Relaxed surfaces of CoGeSr2O6 (P4/mmm)

Miller indices refer to the conventional cell with roughly a = 3.8 Å, c = 7.6 Å. A slab's termination, or an adsorbate's site, needn't be the most stable one. Unless it was free, the lattice is the bulk crystal's, which may come from another functional.

A (211) slab (14 Co, 14 Ge, 84 O and 28 Sr atoms, net moment 1.9 μB), relaxed in r2SCAN with the first 54 atoms held:
140
Lattice="8.4443 0 0 1.6889 15.7894 0 0 0 28.5981" pbc="T T F"
Sr 0.844 3.14 12.239
O 3.378 7.065 12.243
Sr 5.911 11.034 12.239
O 8.444 14.96 12.243
O 5.067 1.264 12.649
Ge 3.378 5.212 12.649
O 7.6 5.212 12.649
O 1.689 9.159 12.649
O 4.222 13.107 12.649
Ge 8.444 13.107 12.649
O 3.378 3.358 13.055
Sr 5.911 7.284 13.06
O 8.444 11.253 13.055
Sr 2.533 15.179 13.06
Co 3.378 1.445 13.474
O 7.6 1.445 13.474
O 1.689 5.393 13.474
O 4.222 9.34 13.474
Co 8.444 9.34 13.474
O 6.755 13.287 13.474
Sr 5.911 3.501 13.888
O 8.444 7.427 13.893
Sr 2.533 11.396 13.888
O 5.067 15.321 13.893
O 1.689 1.626 14.299
O 4.222 5.573 14.299
Ge 8.444 5.573 14.299
O 6.755 9.521 14.299
Ge 5.067 13.468 14.299
O 9.289 13.468 14.299
O 8.444 3.72 14.705
Sr 2.533 7.645 14.71
O 5.067 11.614 14.705
Sr 7.6 15.54 14.71
O 4.222 1.806 15.124
Co 8.444 1.806 15.124
O 6.755 5.754 15.124
Co 5.067 9.701 15.124
O 9.289 9.701 15.124
O 3.378 13.649 15.124
Sr 2.533 3.862 15.538
O 5.067 7.788 15.543
Sr 7.6 11.757 15.538
O 1.689 15.683 15.543
O 6.755 1.987 15.949
O 0.844 5.934 15.949
Ge 5.067 5.934 15.949
O 3.378 9.882 15.949
Ge 1.689 13.829 15.949
O 5.911 13.829 15.949
Sr 2.533 0.112 16.359
O 5.067 4.081 16.355
Sr 7.6 8.007 16.359
O 1.689 11.976 16.355
O 6.142 0.733 7.525
O 2.292 5.469 8.354
Co 5.076 0.111 8.635
O 7.138 14.005 8.572
O 0.828 0.353 8.671
O 5.72 8.221 8.726
O 6.874 10.945 8.918
Sr 7.537 2.351 8.953
Sr 4.277 10.369 9.053
O 3.489 0.255 9.249
O 1.876 2.647 9.438
O 5.835 4.292 9.426
O 2.492 12.247 9.426
Ge 6.679 12.559 9.433
Ge 1.658 4.38 9.473
Sr 4.256 6.313 9.551
Sr 9.458 14.43 9.738
Co 1.72 0.656 10.043
O 5.909 0.738 10.114
O 8.459 4.513 10.115
Co 6.518 8.349 10.19
O 2.645 8.655 10.242
O 5.078 12.557 10.187
Sr 4.258 2.721 10.631
O 6.904 6.621 10.571
Sr 9.342 10.688 10.606
O 3.319 14.625 10.737
Ge 6.717 4.794 10.919
O 7.686 12.718 10.922
Ge 3.331 12.791 10.929
O 8.373 0.994 10.991
O 2.572 4.841 10.981
O 5.118 9.091 11.046
O 6.735 2.945 11.473
Sr 0.866 6.942 11.462
O 7.669 8.976 11.45
O 3.37 10.858 11.472
Sr 5.847 14.867 11.507
O 2.528 1.112 11.648
O 5.057 5.065 11.828
Co 3.371 9 11.817
Co 6.776 1.096 11.876
O 1.669 12.908 11.855
Co 5.049 2.156 16.786
O 3.376 6.101 16.805
O 5.912 10.023 16.766
Co 1.683 10.06 16.76
O 8.469 14.01 16.757
Sr 4.255 12.063 17.046
O 5.029 0.246 17.051
O 0.795 2.2 17.146
O 1.588 8.238 17.147
Sr 7.55 4.152 17.156
O 5.929 6.378 17.543
O 3.307 2.068 17.552
Ge 1.702 6.371 17.683
O 2.455 14.176 17.687
Ge 6.808 14.231 17.657
O 8.473 10.413 17.858
Sr 7.584 0.485 18
O 6.793 12.384 17.998
O 1.496 4.573 18.082
Sr 4.372 8.349 18.159
O 5.775 2.35 18.322
Co 1.928 2.843 18.417
O 2.718 10.277 18.426
Co 6.659 10.625 18.439
O 5.069 14.439 18.417
O 8.352 6.815 18.564
Sr 9.159 12.621 18.936
Sr 4.15 4.962 19.191
Ge 6.793 6.248 19.201
O 2.54 6.91 19.179
Ge 3.472 14.447 19.157
O 7.661 14.735 19.176
O 6.813 9.21 19.278
O 4.943 11.085 19.37
O 6.708 4.551 19.467
O 1.54 0.295 19.581
Sr 4.153 0.821 19.56
Sr 9.381 8.802 19.635
O 2.762 2.974 19.87
Co 3.291 11.201 19.884
O 5.573 7.052 20.094
O 3.04 13.093 20.142
O 1.876 10.862 20.728

A (001) slab (4 Co, 4 Ge, 24 O and 8 Sr atoms, net moment 2.3 μB), relaxed in r2SCAN with the first 20 atoms held:
40
Lattice="3.7764 0 0 0 7.5528 0 0 0 28.9044" pbc="T T F"
Ge 0 0 11.556
O 1.888 0 11.556
O 0 1.888 11.556
Ge 0 3.776 11.556
O 1.888 3.776 11.556
O 0 5.665 11.556
O 0 0 13.453
Sr 1.888 1.888 13.492
O 0 3.776 13.453
Sr 1.888 5.665 13.492
Co 0 0 15.412
O 1.888 0 15.412
O 0 1.888 15.412
Co 0 3.776 15.412
O 1.888 3.776 15.412
O 0 5.665 15.412
Sr 1.888 1.888 17.332
Sr 1.888 5.665 17.332
O 0 0 17.371
O 0 3.776 17.371
O 1.891 0 7.625
O 0.004 1.795 7.617
O 1.899 3.776 7.569
O 0.004 5.758 7.617
Co 0.002 0 7.694
Co 3.712 3.776 7.693
Sr 1.884 1.871 9.597
Sr 1.884 5.682 9.597
O 0.002 0 9.688
O 0.015 3.776 9.655
O 1.888 0 19.267
Ge 3.776 0 19.297
O 0 1.888 19.267
O 1.888 3.776 19.267
Ge 3.776 3.776 19.296
O 0 5.665 19.267
Sr 1.888 1.888 21.046
Sr 1.888 5.664 21.046
O 0 0 21.181
O 0 3.776 21.181

A (111) slab (10 Co, 10 Ge, 60 O and 20 Sr atoms), relaxed in r2SCAN with the first 34 atoms held:
100
Lattice="5.3406 0 0 0 16.3224 0 0 0 28.0167" pbc="T T F"
Sr 0 4.6 12.119
O 2.67 4.563 12.106
O 0 12.724 12.106
Sr 2.67 12.761 12.119
O 1.335 2.333 12.747
O 4.005 2.333 12.747
Co 2.67 6.414 12.747
O 1.335 10.494 12.747
O 4.005 10.494 12.747
Co 0 14.575 12.747
O 0 0.103 13.388
Sr 2.67 0.066 13.375
Sr 0 8.228 13.375
O 2.67 8.265 13.388
Ge 0 1.896 14.008
O 1.335 5.977 14.008
O 4.005 5.977 14.008
Ge 2.67 10.057 14.008
O 1.335 14.138 14.008
O 4.005 14.138 14.008
O 0 3.689 14.629
Sr 2.67 3.726 14.642
Sr 0 11.887 14.642
O 2.67 11.85 14.629
O 1.335 1.459 15.27
O 4.005 1.459 15.27
Co 0 5.54 15.27
O 1.335 9.621 15.27
O 4.005 9.621 15.27
Co 2.67 13.701 15.27
O 0 7.391 15.911
Sr 2.67 7.354 15.898
Sr 0 15.515 15.898
O 2.67 15.552 15.911
O 4.064 0.524 6.56
Co 5.127 0.322 7.793
O 0.652 12.345 7.839
O 0.17 2.312 7.881
O 2.866 10.699 7.897
Sr 5.128 10.06 8.148
Sr 2.616 1.741 8.32
O 0.161 5.293 8.688
Ge 2.118 12.003 8.72
O 1.17 16.133 8.767
Ge 0.009 3.629 9.044
O 1.252 7.881 9.048
O 3.944 15.966 8.997
O 4.044 7.945 9.085
Sr 2.732 5.843 9.449
O 2.678 13.533 9.452
Sr 5.132 13.689 9.583
O 3.825 3.387 9.918
Co 0.022 7.512 10.139
Co 2.571 15.439 10.118
O 1.24 3.229 10.246
O 4.169 11.291 10.208
O 1.444 11.255 10.269
O 2.693 1.13 10.808
Sr 2.723 9.202 10.819
Sr 5.311 0.868 10.965
O 0.06 9.028 11.049
O 4.242 6.685 11.3
O 1.494 6.791 11.403
O 1.342 15.046 11.38
Ge 2.635 2.815 11.506
Ge 0.024 10.971 11.474
O 4.044 15.005 11.548
Ge 2.636 0.977 16.51
O 4.044 5.11 16.469
Ge 0.024 9.144 16.543
O 1.341 5.069 16.637
O 1.494 13.324 16.613
O 4.242 13.43 16.717
O 0.06 11.087 16.968
Sr 5.311 2.925 17.052
O 2.692 2.663 17.209
Sr 2.723 10.913 17.198
O 1.444 8.86 17.748
O 1.24 0.563 17.771
O 4.169 8.824 17.808
Co 2.571 4.676 17.899
Co 0.022 12.603 17.877
O 3.825 0.406 18.098
Sr 5.132 6.426 18.434
O 2.678 6.582 18.565
Sr 2.732 14.272 18.567
O 4.044 12.17 18.931
Ge 0.009 0.164 18.972
O 3.945 4.149 19.02
O 1.252 12.234 18.968
O 1.17 3.982 19.25
Ge 2.118 8.111 19.297
O 0.16 14.822 19.329
Sr 2.616 2.052 19.697
Sr 5.128 10.055 19.869
O 0.171 1.481 20.135
O 2.866 9.416 20.119
Co 5.127 3.471 20.223
O 0.652 7.77 20.177
O 4.064 3.268 21.456

A (113) slab (12 Co, 12 Ge, 72 O and 24 Sr atoms), relaxed in r2SCAN with the first 46 atoms held:
120
Lattice="5.3406 0 0 0 22.2396 0 0 0 26.5118" pbc="T T F"
O 1.335 3.636 11.404
O 4.005 3.636 11.404
Co 0 9.196 11.404
O 1.335 14.756 11.404
O 4.005 14.756 11.404
Co 2.67 20.316 11.404
O 2.67 5.914 11.845
O 0 17.034 11.845
Sr 0 5.941 11.873
Sr 2.67 17.061 11.873
Ge 0 2.674 12.33
O 1.335 8.234 12.33
O 4.005 8.234 12.33
Ge 2.67 13.794 12.33
O 1.335 19.354 12.33
O 4.005 19.354 12.33
Sr 2.67 10.527 12.787
O 0 10.554 12.815
Sr 0 21.647 12.787
O 2.67 21.674 12.815
O 1.335 1.712 13.256
O 4.005 1.712 13.256
Co 2.67 7.272 13.256
O 1.335 12.832 13.256
O 4.005 12.832 13.256
Co 0 18.392 13.256
O 0 3.99 13.697
Sr 2.67 4.017 13.725
Sr 0 15.137 13.725
O 2.67 15.11 13.697
Ge 2.67 0.75 14.182
O 1.335 6.31 14.182
O 4.005 6.31 14.182
Ge 0 11.87 14.182
O 1.335 17.43 14.182
O 4.005 17.43 14.182
Sr 0 8.604 14.639
Sr 2.67 19.723 14.639
O 2.67 8.631 14.667
O 0 19.75 14.667
Co 0 5.349 15.108
O 1.335 10.908 15.108
O 4.005 10.908 15.108
Co 2.67 16.468 15.108
O 1.335 22.028 15.108
O 4.005 22.028 15.108
O 0.001 7.313 7.336
O 2.671 18.443 7.332
Sr 2.67 20.785 8.093
Co 2.669 1.861 8.156
Sr 0.001 9.802 8.16
O 1.266 0.901 8.301
O 4.072 0.9 8.302
O 2.671 9.668 8.294
O 0 20.714 8.252
O 1.423 11.916 8.652
O 3.92 11.915 8.651
Ge 0 6.542 8.823
Ge 2.67 17.647 8.814
O 2.67 3.37 9.067
Sr 2.671 14.188 9.086
Sr 0 3.203 9.215
O 0 14.406 9.163
Co 2.672 11.038 9.407
Co 0 22.024 9.407
O 1.325 5.553 9.48
O 4.015 5.554 9.479
O 1.326 16.751 9.49
O 4.014 16.75 9.491
O 2.67 19.082 9.946
O 0 7.905 9.98
Sr 2.67 7.968 10.133
Sr 0 18.98 10.145
Ge 0 15.663 10.425
Ge 2.67 4.639 10.504
O 1.322 10.118 10.507
O 4.019 10.118 10.508
O 1.379 21.299 10.514
O 3.962 21.299 10.514
O 0 1.424 10.909
Sr 0 12.424 10.897
O 2.67 12.485 10.942
Sr 2.67 1.233 11.072
Sr 0 2.192 15.44
O 2.67 2 15.601
O 0 13.179 15.57
Sr 2.671 13.241 15.615
O 1.292 4.366 15.997
O 4.049 4.366 15.998
O 1.346 15.547 16.004
O 3.99 15.547 16.005
Ge 0 21.025 16.008
Ge 2.67 10.001 16.087
Sr 2.67 6.685 16.367
Sr 0 17.697 16.379
O 2.67 17.76 16.532
O 0 6.583 16.565
O 1.344 8.914 17.021
O 3.997 8.914 17.021
O 1.345 20.111 17.032
O 3.996 20.111 17.031
Co 2.67 3.644 17.106
Co 0.002 14.628 17.105
Sr 2.67 0.223 17.296
O 2.67 11.258 17.349
O 0 0.055 17.445
Sr 0 11.477 17.426
Ge 0 8.018 17.698
Ge 2.67 19.123 17.689
O 1.251 13.749 17.858
O 4.094 13.748 17.86
O 1.403 2.525 18.209
O 3.938 2.525 18.21
O 0.001 15.997 18.219
O 2.67 4.953 18.261
Co 0 1.565 18.355
Sr 0 4.882 18.421
Sr 2.672 15.863 18.352
O 0 7.223 19.18
O 2.671 18.351 19.175
